Relaxed surfaces of Ta4Co2N (Fd-3m)

Miller indices refer to the conventional cell with roughly a = 11.5 Å. A slab's termination, or an adsorbate's site, needn't be the most stable one. Unless it was free, the lattice is the bulk crystal's, which may come from another functional.

A (211) slab (40 Co, 20 N and 80 Ta atoms, net moment 58 μB), relaxed in r2SCAN with the first 52 atoms held:
140
Lattice="8.1682 0 0 0 20.008 0 0 0 26.6898" pbc="T T F"
Ta 0.511 12.923 11.282
Ta 3.573 12.923 11.282
Ta 0.511 17.925 11.282
Ta 3.573 17.925 11.282
Co 0.686 4.722 11.383
Co 3.398 4.722 11.383
Co 6.126 11.391 11.374
Ta 6.126 4.586 11.575
Ta 6.126 19.592 11.575
Co 2.042 2.508 12.166
Ta 2.042 6.669 12.166
N 6.126 6.669 12.166
Co 2.042 10.831 12.166
N 2.042 16.673 12.166
Ta 6.126 16.673 12.166
Ta 6.126 8.753 12.756
Ta 6.126 13.755 12.756
Co 0.686 8.617 12.949
Co 3.398 8.617 12.949
Ta 0.511 0.416 13.05
Ta 3.573 0.416 13.05
Co 6.126 1.947 12.958
Ta 0.511 15.422 13.05
Ta 3.573 15.422 13.05
Ta 0 3.335 13.345
Ta 4.084 3.335 13.345
N 0 13.339 13.345
N 4.084 13.339 13.345
Ta 4.596 6.253 13.64
Ta 7.657 6.253 13.64
Ta 4.596 11.255 13.64
Ta 7.657 11.255 13.64
Co 2.042 4.722 13.732
Co 4.77 18.06 13.741
Co 7.482 18.06 13.741
Ta 2.042 12.923 13.933
Ta 2.042 17.925 13.933
N 2.042 0 14.524
Ta 6.126 0 14.524
Co 6.126 4.162 14.524
Ta 2.042 10.004 14.524
N 6.126 10.004 14.524
Co 6.126 15.846 14.524
Ta 2.042 2.083 15.114
Ta 2.042 7.085 15.114
Co 4.77 1.947 15.307
Co 7.482 1.947 15.307
Co 2.042 15.286 15.316
Ta 4.596 8.753 15.408
Ta 7.657 8.753 15.408
Ta 4.596 13.755 15.408
Ta 7.657 13.755 15.408
Ta 6.126 9.918 7.456
N 6.126 0.18 7.701
Co 2.042 15.542 7.732
Ta 6.126 2.068 8.201
Ta 6.126 7.165 8.254
Co 0.688 1.892 8.432
Co 3.397 1.892 8.432
Ta 0.471 8.77 8.415
Ta 3.613 8.77 8.415
Co 6.126 15.231 8.412
N 0.032 6.689 8.537
N 4.052 6.689 8.537
Ta 0.452 13.727 8.463
Ta 3.632 13.727 8.463
Ta 0.018 16.687 8.622
Ta 4.066 16.687 8.622
Co 4.739 11.289 8.919
Co 7.513 11.289 8.919
Ta 4.616 4.699 9.009
Ta 7.636 4.699 9.009
Ta 4.662 19.568 8.975
Ta 7.59 19.568 8.975
Co 2.042 18.183 9.073
Ta 2.042 6.308 9.181
Ta 2.042 11.19 9.253
Ta 2.042 3.424 9.702
N 6.126 3.385 9.842
Co 6.126 9.217 9.763
N 2.042 13.295 9.813
Ta 6.126 13.269 9.805
Co 6.126 17.518 9.758
Ta 2.042 0.435 10.36
Ta 2.042 15.42 10.379
Co 2.042 8.589 10.563
Co 4.748 15.32 10.577
Co 7.505 15.32 10.577
Ta 4.593 2.093 10.676
Ta 7.66 2.093 10.676
Ta 4.582 7.096 10.726
Ta 7.671 7.096 10.726
N 4.088 0 10.995
N 8.164 0 10.995
Ta 0.003 10.029 10.999
Ta 4.081 10.029 10.999
N 0 6.66 15.687
N 4.084 6.66 15.687
Ta 0.018 16.638 15.751
Ta 4.066 16.638 15.751
Ta 0.496 4.557 15.96
Ta 3.588 4.557 15.96
Ta 0.502 19.585 15.959
Ta 3.582 19.585 15.959
Co 0.66 11.337 16.128
Co 3.424 11.337 16.128
Co 6.126 18.093 16.094
Ta 6.126 6.221 16.283
Ta 6.126 11.242 16.316
Ta 2.042 13.407 16.846
N 2.042 3.337 16.863
N 6.126 13.362 16.877
Ta 6.126 3.325 17.022
Co 2.042 9.131 16.983
Co 2.042 17.455 17.194
Ta 6.126 0.427 17.474
Co 6.126 8.618 17.646
Ta 6.126 15.43 17.56
Ta 0.493 2.056 17.685
Ta 3.591 2.056 17.685
Ta 0.541 7.047 17.685
Ta 3.543 7.047 17.685
Co 0.746 15.377 17.822
Co 3.338 15.377 17.822
N 4.136 0.055 18.141
N 8.117 0.055 18.141
Ta 0.004 9.949 18.106
Ta 4.08 9.949 18.106
Ta 4.531 12.881 18.23
Ta 7.722 12.881 18.23
Co 2.042 11.477 18.27
Ta 4.647 17.985 18.257
Ta 7.605 17.985 18.257
Ta 2.042 19.664 18.278
Co 4.623 4.834 18.384
Co 7.63 4.834 18.384
Ta 2.042 4.684 18.465
Co 6.126 11.092 18.923
Ta 6.126 6.715 19.045
N 6.126 16.908 18.991

A (111) slab (16 Co, 8 N and 32 Ta atoms, net moment 26.1 μB), relaxed in r2SCAN with the first 21 atoms held:
56
Lattice="8.1682 0 0 -4.0841 7.0739 0 0 0 26.7072" pbc="T T F"
Ta 2.042 0.588 11.756
Ta -0.511 5.011 11.756
Ta 4.596 5.011 11.756
N 0 0 12.172
N 4.084 0 12.172
N -2.042 3.537 12.172
Ta 2.042 3.537 12.172
Ta -0.511 2.063 12.588
Ta 4.596 2.063 12.588
Ta 2.042 6.485 12.588
Co 2.042 1.971 14.119
Co 0.686 4.32 14.119
Co 3.398 4.32 14.119
Ta -2.042 4.128 14.255
Ta -3.573 6.779 14.255
Ta -0.511 6.779 14.255
Co 6.126 1.179 14.68
Ta 0 2.358 15.507
Ta 4.084 2.358 15.507
N -2.042 5.895 15.507
Ta 2.042 5.895 15.507
Co -2.042 4.28 7.249
Co -3.44 6.702 7.249
Co -0.644 6.702 7.249
Ta -0.512 2.062 7.691
Ta 4.596 2.062 7.691
Ta 2.042 6.486 7.691
Co 2.042 3.537 7.995
Ta 2.042 1.116 8.787
N 6.126 1.179 8.85
Ta -0.055 4.747 8.787
Ta 4.139 4.747 8.787
Co -2.042 5.895 9.776
Ta 4.599 0.298 10.099
Ta 7.653 0.298 10.099
Ta 6.126 2.942 10.099
Co 0.692 2.758 10.181
Co 3.392 2.758 10.181
Co 2.042 5.095 10.181
Co 2.042 3.537 16.435
Ta 2.042 0.603 16.717
Ta -0.499 5.004 16.717
Ta 4.583 5.004 16.717
Co 4.8 0.413 16.979
Co 7.452 0.413 16.979
Co 6.126 2.71 16.979
Ta 0.536 2.668 18.455
Ta 3.548 2.668 18.455
Ta 2.042 5.276 18.455
N 2.042 1.202 18.92
N 0.02 4.705 18.92
N 4.065 4.705 18.92
Ta 6.126 1.179 18.986
Ta -2.042 4.153 19.025
Ta -3.551 6.766 19.025
Ta -0.533 6.766 19.025

A (511) slab (40 Co, 20 N and 80 Ta atoms, net moment 55.4 μB), relaxed in r2SCAN with the first 40 atoms held:
140
Lattice="8.1682 0 0 -4.0841 21.2217 0 0 0 26.0155" pbc="T T F"
Ta 6.126 5.698 11.203
Ta 0.511 19.944 11.479
Ta 3.573 19.944 11.479
Co 2.042 2.745 11.621
N 0 5.502 11.896
N 4.084 5.502 11.896
Ta -2.042 16.113 11.896
N 2.042 16.113 11.896
Co 6.126 8.259 12.172
Ta 0.511 12.282 12.313
Ta 3.573 12.282 12.313
Ta 2.042 5.306 12.59
Ta 6.126 0.982 12.87
Ta -0.511 3.636 12.869
Ta 4.596 3.636 12.869
Co -2.042 10.869 12.91
Co -3.398 17.946 12.919
Co -0.686 17.946 12.919
Ta 0 9.432 13.008
Ta 4.084 9.432 13.008
Ta -2.042 20.043 13.008
N 2.042 20.043 13.008
Co 0.686 0.918 13.097
Co 3.398 0.918 13.097
Co 2.042 7.995 13.106
Ta 0.511 15.228 13.146
Ta 3.573 15.228 13.146
Ta 2.042 17.882 13.145
Ta -2.042 13.558 13.426
Ta -0.511 6.582 13.702
Ta 4.596 6.582 13.702
Co 2.042 10.604 13.844
Ta 2.042 2.751 14.119
N 6.126 2.751 14.119
N 0 13.362 14.119
N 4.084 13.362 14.119
Co -2.042 16.119 14.395
Ta 0.511 20.142 14.536
Ta 3.573 20.142 14.536
Ta 2.042 13.166 14.813
Ta 6.126 0.293 7.603
N 2.042 0.446 7.78
Co 2.042 13.636 8.037
Ta -0.561 17.788 8.03
Ta 4.645 17.788 8.03
Ta -2.042 10.906 8.347
Ta -0.002 14.994 8.467
Ta 4.086 14.994 8.467
Co 2.042 16.533 8.535
Co 4.862 2.214 8.586
Co 7.39 2.214 8.586
Ta 6.126 4.417 8.551
Ta 2.042 6.396 8.608
Ta 0.472 9.251 8.583
Ta 3.612 9.251 8.583
Ta 2.042 2.231 8.737
N 2.042 4.344 8.68
Ta -3.565 20.77 8.667
Ta -0.519 20.77 8.667
Co -0.564 6.462 8.768
Co 4.648 6.462 8.768
Co -2.042 13.49 8.787
Ta 2.042 19.047 9.055
Ta 0.466 12.103 9.262
Ta 3.618 12.103 9.262
Co -2.042 16.106 9.338
Ta 6.126 8.245 9.547
N 2.042 8.266 9.665
N -0.009 18.874 9.708
N 4.094 18.874 9.708
Co 6.126 0.394 9.938
Ta 0.448 4.422 10.043
Ta 3.636 4.422 10.043
Ta -2.042 18.706 10.412
Ta 2.042 14.344 10.582
Co 6.126 3.057 10.676
Co -0.728 10.05 10.69
Co 4.812 10.05 10.69
Ta 0.502 16.973 10.652
Ta 3.582 16.973 10.652
Ta 0.002 1.572 10.795
Ta 4.083 1.572 10.795
N 2.042 12.158 10.789
Co -0.615 14.339 10.806
Co 4.699 14.339 10.806
Co 2.042 0.121 10.9
Ta 0.515 7.377 10.932
Ta 3.569 7.377 10.932
Ta 2.042 10.034 10.931
Ta -2.042 12.232 10.853
Ta 6.126 8.833 15.14
Ta -0.505 11.494 15.076
Ta 4.589 11.494 15.076
Co -2.042 18.698 15.113
Co 0.56 4.531 15.198
Co 3.524 4.531 15.198
Ta 2.042 6.624 15.196
N 6.126 6.684 15.222
Ta 0.04 17.291 15.236
Ta 4.044 17.291 15.236
Co 0.711 8.778 15.286
Co 3.373 8.778 15.286
Co 2.042 15.767 15.336
Ta 4.582 1.876 15.368
Ta 7.67 1.876 15.368
Ta 6.126 4.51 15.426
Ta 2.042 0.175 15.577
Ta -0.454 14.457 15.955
Ta 4.538 14.457 15.955
N -2.042 10.675 16.305
Co 2.042 18.533 16.319
N -4.047 21.199 16.29
N -0.037 21.199 16.29
Ta 2.042 10.601 16.426
Co 2.042 2.782 16.641
Ta -0.515 6.786 16.862
Ta 4.599 6.786 16.862
Ta 2.042 21.025 16.88
Co 2.042 5.339 17.187
Co 0.573 12.398 17.248
Co 3.511 12.398 17.248
Ta -2.042 16.662 17.186
Ta -3.53 19.303 17.23
Ta -0.555 19.303 17.23
N -2.042 14.609 17.334
Ta -2.042 12.53 17.403
Ta 2.042 14.48 17.411
Co 6.126 2.288 17.516
Ta 0.045 3.772 17.517
Ta 4.039 3.772 17.517
Ta -0.542 9.747 17.547
Ta 4.626 9.747 17.547
Co 0.795 16.814 17.518
Co 3.289 16.814 17.518
Ta 2.042 7.946 17.783
Co 6.126 5.079 17.889
Ta 0.587 0.945 18.008
Ta 3.497 0.945 18.008
N 0.101 8.059 18.311
N 3.983 8.059 18.311

A (110) slab (24 Co, 12 N and 48 Ta atoms, net moment 36.1 μB), relaxed in r2SCAN with the first 28 atoms held:
84
Lattice="8.1682 0 0 0 11.5516 0 0 0 25.7965" pbc="T T F"
Co 6.126 0.485 11.534
Co 2.042 11.066 11.534
Ta 0.511 4.332 11.709
Ta 3.573 4.332 11.709
Ta 4.596 7.22 11.709
Ta 7.657 7.22 11.709
N 2.042 2.888 12.22
Ta 6.126 2.888 12.22
Ta 2.042 8.664 12.22
N 6.126 8.664 12.22
Ta 0.511 1.444 12.732
Ta 3.573 1.444 12.732
Ta 4.596 10.108 12.732
Ta 7.657 10.108 12.732
Co 6.126 5.291 12.906
Co 2.042 6.261 12.906
N 0 0 14.262
N 4.084 0 14.262
Ta 6.126 0.721 14.262
Co 4.77 3.373 14.262
Co 7.482 3.373 14.262
Ta 2.042 3.609 14.262
Ta 0 5.776 14.262
Ta 4.084 5.776 14.262
Ta 6.126 7.943 14.262
Co 0.686 8.178 14.262
Co 3.398 8.178 14.262
Ta 2.042 10.831 14.262
Co 6.126 5.358 7.65
Co 2.042 6.194 7.65
Ta 0.48 1.488 7.858
Ta 3.604 1.488 7.858
Ta 4.565 10.063 7.858
Ta 7.688 10.063 7.858
N 2.042 2.885 8.026
Ta 6.126 2.937 8.018
Ta 2.042 8.615 8.018
N 6.126 8.667 8.026
Co 6.126 0.566 8.666
Ta 0.534 4.301 8.676
Ta 3.55 4.301 8.676
Ta 4.618 7.25 8.676
Ta 7.634 7.25 8.676
Co 2.042 10.986 8.666
Co 4.826 2.414 10.13
Co 7.426 2.414 10.13
Ta 6.126 5.057 10.15
Ta 2.042 6.494 10.15
Co 0.742 9.137 10.13
Co 3.342 9.137 10.13
Ta 0 0 10.219
Ta 4.084 0 10.219
Ta 2.042 2.158 10.205
N 0 5.776 10.198
N 4.084 5.776 10.198
Ta 6.126 9.393 10.205
Co 6.126 5.263 15.669
Co 2.042 6.289 15.669
Ta 0.487 1.438 15.776
Ta 3.598 1.438 15.776
Ta 4.571 10.114 15.776
Ta 7.682 10.114 15.776
N 2.042 2.868 16.246
N 6.126 8.683 16.246
Ta 6.126 2.839 16.363
Ta 2.042 8.713 16.363
Ta 0.51 4.299 16.831
Ta 3.574 4.299 16.831
Ta 4.594 7.252 16.831
Ta 7.658 7.252 16.831
Co 6.126 0.44 16.995
Co 2.042 11.112 16.995
Ta 0 0 18.24
Ta 4.084 0 18.24
Ta 2.042 2.131 18.182
Ta 6.126 5.177 18.168
N 0 5.776 18.218
N 4.084 5.776 18.218
Ta 2.042 6.374 18.168
Ta 6.126 9.42 18.182
Co 4.729 2.454 18.422
Co 7.523 2.454 18.422
Co 0.645 9.097 18.422
Co 3.439 9.097 18.422

A (331) slab (32 Co, 16 N and 64 Ta atoms, net moment 43.4 μB), relaxed in r2SCAN with the first 44 atoms held:
112
Lattice="8.1682 0 0 4.0841 17.8022 0 0 0 25.5599" pbc="T T F"
Ta 2.042 3.046 10.822
Ta 3.573 14.172 10.823
Ta 8.68 14.172 10.823
Ta 4.596 8.315 11.153
Ta 7.657 8.315 11.153
Ta 4.084 0.937 11.319
Ta 8.168 0.937 11.319
N 6.126 9.838 11.319
Ta 10.21 9.838 11.319
Ta 4.596 11.361 11.486
Ta 7.657 11.361 11.486
Ta 3.573 5.504 11.815
Ta 8.68 5.504 11.815
Ta 10.21 16.63 11.816
Co 4.77 16.401 11.87
Co 7.482 16.401 11.87
Co 6.126 1.72 12.528
Co 2.042 7.657 12.538
Ta 6.126 13.819 12.479
N 2.042 4.216 12.644
Ta 6.126 4.216 12.644
N 4.084 13.117 12.644
N 8.168 13.117 12.644
Co 2.042 0.776 12.75
Co 6.126 6.712 12.761
Ta 10.21 12.416 12.81
Co 3.398 9.834 13.418
Co 8.854 9.834 13.418
Ta 3.573 2.928 13.473
Ta 8.68 2.928 13.473
Ta 6.126 9.605 13.472
Ta 3.573 14.874 13.803
Ta 8.68 14.874 13.803
Ta 4.084 7.496 13.969
Ta 8.168 7.496 13.969
Ta 6.126 16.397 13.969
N 10.21 16.397 13.969
Ta 4.596 0.117 14.136
Ta 7.657 0.117 14.136
Co 4.77 5.157 14.521
Co 7.482 5.157 14.521
Ta 2.042 5.386 14.467
Ta 4.596 12.063 14.465
Ta 7.657 12.063 14.465
Co 6.126 5.741 7.553
Ta 4.688 7.683 8.334
Ta 7.564 7.683 8.334
Ta 10.21 14.335 8.288
Co 4.438 14.458 8.421
Co 7.814 14.458 8.421
N 2.042 3.309 8.521
Ta 6.126 3.403 8.485
Ta 0.468 1.882 8.674
Ta 3.616 1.882 8.674
Ta 4.051 12.031 8.76
Ta 8.201 12.031 8.76
Ta 3.539 4.794 8.895
Ta 8.713 4.794 8.895
Co 3.275 9.643 9.147
Co 8.978 9.643 9.147
Ta 6.126 9.963 9.221
Ta 8.7 16.794 9.235
Ta 11.721 16.794 9.235
Co 6.126 1.256 9.679
Ta 2.042 7.224 9.816
Co 6.126 12.892 9.823
Ta 6.126 15.465 9.934
Co 2.042 0.164 9.962
N 4.104 6.556 10.015
N 8.149 6.556 10.015
N 10.21 15.507 10.036
Co 10.21 12.045 10.068
Ta 6.126 5.818 10.178
Co 4.813 3.309 10.703
Co 7.439 3.309 10.703
Ta 6.126 2.557 15.144
Co 6.126 14.161 15.128
Co 2.042 8.263 15.219
N 4.075 1.871 15.262
N 8.177 1.871 15.262
N 6.126 10.774 15.285
Ta 10.21 10.82 15.347
Co 10.21 13.323 15.298
Ta 2.042 1.168 15.447
Co 6.126 7.221 15.435
Ta 4.592 9.514 16.147
Ta 7.661 9.514 16.147
Ta 10.21 16.241 16.126
Co 4.73 16.373 16.113
Co 7.523 16.373 16.113
Ta 3.536 3.605 16.432
Ta 8.716 3.605 16.432
Ta 3.982 14.029 16.587
Ta 8.27 14.029 16.587
N 2.042 5.093 16.719
Ta 6.126 5.092 16.711
Ta 3.569 6.586 16.717
Ta 8.684 6.586 16.717
Ta 4.57 0.749 17.043
Ta 7.682 0.749 17.043
Ta 6.126 12.066 16.992
Co 3.428 11.624 17.259
Co 8.824 11.624 17.259
Co 6.126 14.682 17.491
Co 6.126 2.851 17.634
Ta 10.21 8.952 17.635
N 10.21 17.555 17.738
Ta 6.126 7.814 17.785
N 4.038 8.277 17.822
N 8.214 8.277 17.822
Co 2.042 1.747 17.863
Ta 6.126 17.179 17.866

A (211) slab (40 Co, 20 N and 80 Ta atoms, net moment 56.3 μB), relaxed in r2SCAN with the first 47 atoms held:
140
Lattice="8.1682 0 0 0 20.008 0 0 0 26.0992" pbc="T T F"
Ta 0 3.335 10.987
Ta 4.084 3.335 10.987
N 0 13.339 10.987
N 4.084 13.339 10.987
Ta 4.596 6.253 11.282
Ta 7.657 6.253 11.282
Ta 4.596 11.255 11.282
Ta 7.657 11.255 11.282
Co 2.042 4.722 11.374
Co 4.77 18.06 11.383
Co 7.482 18.06 11.383
Ta 2.042 12.923 11.575
Ta 2.042 17.925 11.575
N 2.042 0 12.166
Ta 6.126 0 12.166
Co 6.126 4.162 12.166
Ta 2.042 10.004 12.166
N 6.126 10.004 12.166
Co 6.126 15.846 12.166
Ta 2.042 2.083 12.756
Ta 2.042 7.085 12.756
Co 4.77 1.947 12.949
Co 7.482 1.947 12.949
Ta 4.596 8.753 13.05
Ta 7.657 8.753 13.05
Ta 4.596 13.755 13.05
Ta 7.657 13.755 13.05
Co 2.042 15.286 12.958
N 0 6.669 13.345
N 4.084 6.669 13.345
Ta 0 16.673 13.345
Ta 4.084 16.673 13.345
Ta 0.511 4.586 13.64
Ta 3.573 4.586 13.64
Ta 0.511 19.592 13.64
Ta 3.573 19.592 13.64
Co 0.686 11.391 13.741
Co 3.398 11.391 13.741
Co 6.126 18.06 13.732
Ta 6.126 6.253 13.933
Ta 6.126 11.255 13.933
N 2.042 3.335 14.524
Ta 6.126 3.335 14.524
Co 2.042 9.177 14.524
Ta 2.042 13.339 14.524
N 6.126 13.339 14.524
Co 2.042 17.5 14.524
Ta 2.042 3.234 7.511
Co 6.126 17.298 7.541
N 6.126 3.098 7.704
Ta 6.126 13.368 7.67
N 2.042 13.493 7.709
Co 6.126 8.898 7.774
Ta 2.042 15.392 8.15
Ta 2.042 0.428 8.286
Co 4.728 15.352 8.323
Co 7.525 15.352 8.323
Ta 4.578 2.07 8.367
Ta 7.674 2.07 8.367
Co 2.042 8.56 8.4
Ta 4.525 7.085 8.465
Ta 7.727 7.085 8.465
N 4.096 19.99 8.538
N 8.157 19.99 8.538
Ta 0.006 10.044 8.596
Ta 4.079 10.044 8.596
Ta 0.527 12.943 8.927
Ta 3.557 12.943 8.927
Co 0.682 4.674 8.967
Co 3.402 4.674 8.967
Co 6.126 11.415 9.028
Ta 0.491 17.96 8.953
Ta 3.593 17.96 8.953
Ta 6.126 4.564 9.118
Ta 6.126 19.586 9.149
Co 2.042 2.541 9.747
Ta 2.042 6.616 9.835
N 6.126 6.639 9.819
Co 2.042 10.856 9.755
N 2.042 16.736 9.808
Ta 6.126 16.709 9.835
Ta 6.126 8.764 10.361
Ta 6.126 13.786 10.407
Co 6.126 1.882 10.577
Co 0.665 8.677 10.559
Co 3.419 8.677 10.559
Ta 0.501 0.408 10.723
Ta 3.583 0.408 10.723
Ta 0.536 15.427 10.69
Ta 3.548 15.427 10.69
Ta 6.126 0.427 15.064
Ta 6.126 15.426 15.111
Co 6.126 8.577 15.177
Ta 0.508 2.112 15.424
Ta 3.576 2.112 15.424
Ta 0.528 7.088 15.413
Ta 3.556 7.088 15.413
Co 0.692 15.315 15.368
Co 3.393 15.315 15.368
N 4.106 0.006 15.672
N 8.147 0.006 15.672
Ta 4.133 9.96 15.726
Ta 8.12 9.96 15.726
Ta 4.578 12.913 15.959
Ta 7.674 12.913 15.959
Ta 4.572 17.907 15.982
Ta 7.68 17.907 15.982
Co 4.769 4.692 16.118
Co 7.483 4.692 16.118
Co 2.042 11.392 16.082
Ta 2.042 4.604 16.288
Ta 2.042 19.581 16.286
N 6.126 16.671 16.846
N 2.042 6.677 16.889
Ta 6.126 6.769 16.878
Co 6.126 2.505 17.01
Ta 2.042 16.662 17.051
Co 6.126 10.772 17.165
Ta 2.042 8.819 17.419
Ta 2.042 13.756 17.509
Co 2.042 1.743 17.622
Ta 4.647 0.429 17.657
Ta 7.606 0.429 17.657
Ta 4.604 15.372 17.686
Ta 7.648 15.372 17.686
Co 4.764 8.757 17.87
Co 7.489 8.757 17.87
Ta 0.123 3.369 18.04
Ta 3.961 3.369 18.04
N 0.052 13.354 18.139
N 4.032 13.354 18.139
Ta 0.465 6.281 18.221
Ta 3.619 6.281 18.221
Ta 0.588 11.273 18.212
Ta 3.496 11.273 18.212
Co 6.126 4.774 18.279
Ta 6.126 12.947 18.267
Co 0.728 18.342 18.331
Co 3.356 18.342 18.331
Ta 6.126 18.058 18.413

A (311) slab (24 Co, 12 N and 48 Ta atoms, net moment 36 μB), relaxed in r2SCAN with the first 34 atoms held:
84
Lattice="8.1682 0 0 -4.0841 13.5455 0 0 0 25.2778" pbc="T T F"
Co 0.686 1.438 10.64
Co 3.398 1.438 10.64
Ta -0.511 4.157 10.862
Ta 4.596 4.157 10.862
Ta 2.042 5.85 10.86
Co -2.042 8.832 10.933
Ta 0.511 12.777 11.733
Ta 3.573 12.777 11.733
Co 2.042 8.418 11.811
Ta 2.042 3.079 11.95
N 6.126 3.079 11.95
Ta 0 9.851 11.95
Ta 4.084 9.851 11.95
Co -2.042 11.285 12.089
Ta -0.511 6.926 12.167
Ta 4.596 6.926 12.167
Ta 2.042 0.307 13.04
Ta -0.511 2 13.038
Ta 4.596 2 13.038
Co 2.042 10.871 12.967
Co 0.686 4.719 13.26
Co 3.398 4.719 13.26
Ta 6.126 4.618 13.473
N 0 0 13.691
N 4.084 0 13.691
N -2.042 6.773 13.691
Ta 2.042 6.773 13.691
Ta -2.042 8.927 13.91
Co 0.686 8.827 14.123
Co 3.398 8.827 14.123
Ta -0.511 11.545 14.345
Ta 4.596 11.545 14.345
Ta 2.042 13.238 14.343
Co 2.042 2.675 14.416
Co 6.126 1.081 7.463
Ta -0.12 2.464 8.448
Ta 4.204 2.464 8.448
Ta 0.545 5.304 8.408
Ta 3.539 5.304 8.408
Co 2.042 1.033 8.468
Ta -2.042 9.093 8.564
Co 6.126 4.065 8.673
N 2.042 9.13 8.752
Ta 0.476 13.153 8.815
Ta 3.608 13.153 8.815
Co 2.042 3.476 9.375
Ta 0.513 8.149 9.522
Ta 3.571 8.149 9.522
Ta 6.126 6.438 9.609
Co -0.695 10.8 9.744
Co 4.779 10.8 9.744
Ta 2.042 10.764 9.89
N 0 6.156 10.24
N 4.085 6.156 10.24
Ta -2.042 12.866 10.195
N 2.042 12.94 10.234
Ta 6.126 1.557 10.451
Ta -0.491 6.618 15.176
Ta 4.575 6.618 15.176
Co 6.126 2.155 15.272
Ta -0.045 3.664 15.418
Ta 4.129 3.664 15.418
N -2.042 10.471 15.444
Co 2.042 5.127 15.567
Ta 2.042 10.454 15.56
Ta 0.462 0.769 15.684
Ta 3.623 0.769 15.684
Ta -0.515 9.352 16.48
Ta 4.599 9.352 16.48
Ta 2.042 7.714 16.556
Co 0.572 12.104 16.624
Co 3.513 12.104 16.624
Co 6.126 4.718 16.7
Ta -2.042 12.139 16.802
Ta 6.126 0.566 17.127
N 2.042 0.684 17.054
Ta 2.042 2.756 17.246
N 0.056 7.423 17.25
N 4.028 7.423 17.25
Ta -2.042 7.054 17.431
Co -0.789 2.83 17.603
Co 4.874 2.83 17.603
Ta 0.594 5.368 17.634
Ta 3.49 5.368 17.634

A (311) slab (24 Co, 12 N and 48 Ta atoms, net moment 34.7 μB), relaxed in r2SCAN with the first 28 atoms held:
84
Lattice="8.1682 0 0 -4.0841 13.5455 0 0 0 24.5491" pbc="T T F"
Co -2.042 9.639 10.933
Ta 0.511 0.769 11.004
Ta 3.573 0.769 11.004
Ta 2.042 12.621 11.006
Co -0.686 3.487 11.226
Co 4.77 3.487 11.226
Ta 2.042 3.387 11.438
N 2.042 5.541 11.657
Ta 6.126 5.541 11.657
N 0 12.314 11.657
N 4.084 12.314 11.657
Ta 2.042 7.696 11.876
Co -0.686 7.595 12.089
Co 4.77 7.595 12.089
Ta 0.511 10.314 12.311
Ta 3.573 10.314 12.311
Ta -2.042 12.007 12.309
Co 6.126 1.443 12.382
Ta 0.511 5.388 13.182
Ta 3.573 5.388 13.182
Co 2.042 1.029 13.26
Ta 0 2.463 13.399
Ta 4.084 2.463 13.399
Ta -2.042 9.236 13.399
N 2.042 9.236 13.399
Co 6.126 3.896 13.538
Ta 0.511 13.083 13.616
Ta 3.573 13.083 13.616
Co 6.126 2.046 7.568
Ta -0.603 6.94 7.718
Ta 4.687 6.94 7.718
Co 0.789 9.477 7.745
Co 3.295 9.477 7.745
Ta 2.042 5.249 7.933
N -0.039 4.894 8.094
N 4.123 4.894 8.094
Ta -2.042 9.561 8.106
Ta 2.042 11.747 8.243
N -2.042 11.63 8.288
Ta 2.042 0.166 8.541
Co 4.716 0.277 8.645
Co 7.537 0.277 8.645
Ta 6.126 4.563 8.732
Co 2.042 7.589 8.654
Ta 0.491 2.926 8.84
Ta 3.593 2.926 8.84
Ta -0.46 11.549 9.659
Ta 4.544 11.549 9.659
Co -2.042 7.191 9.783
N 2.042 1.85 9.891
Ta 6.126 1.848 9.931
Ta 0.047 8.647 9.929
Ta 4.037 8.647 9.929
Co 2.042 10.154 10.099
Ta 0.49 5.693 10.174
Ta 3.594 5.693 10.174
Ta 6.126 6.45 14.445
Co 2.042 3.444 14.474
Ta 0.495 8.183 14.457
Ta 3.59 8.183 14.457
Co -0.669 10.818 14.747
Co 4.753 10.818 14.747
Ta 2.042 10.763 14.906
N -0.005 6.167 15.093
N 4.089 6.167 15.093
N 2.042 12.905 15.119
Ta -2.042 12.933 15.17
Ta 6.126 1.552 15.444
Co 0.699 1.483 15.616
Co 3.385 1.483 15.616
Ta 2.042 5.884 15.719
Ta -0.515 4.171 15.827
Ta 4.599 4.171 15.827
Co -2.042 8.835 15.988
Ta 0.461 12.748 16.509
Ta 3.623 12.748 16.509
N 6.126 3.181 16.589
Co 2.042 8.238 16.684
Ta 2.042 3.204 16.799
Ta -0.519 7.07 16.904
Ta 4.603 7.07 16.904
Ta 0.201 9.866 16.902
Ta 3.883 9.866 16.902
Co -2.042 11.19 16.889
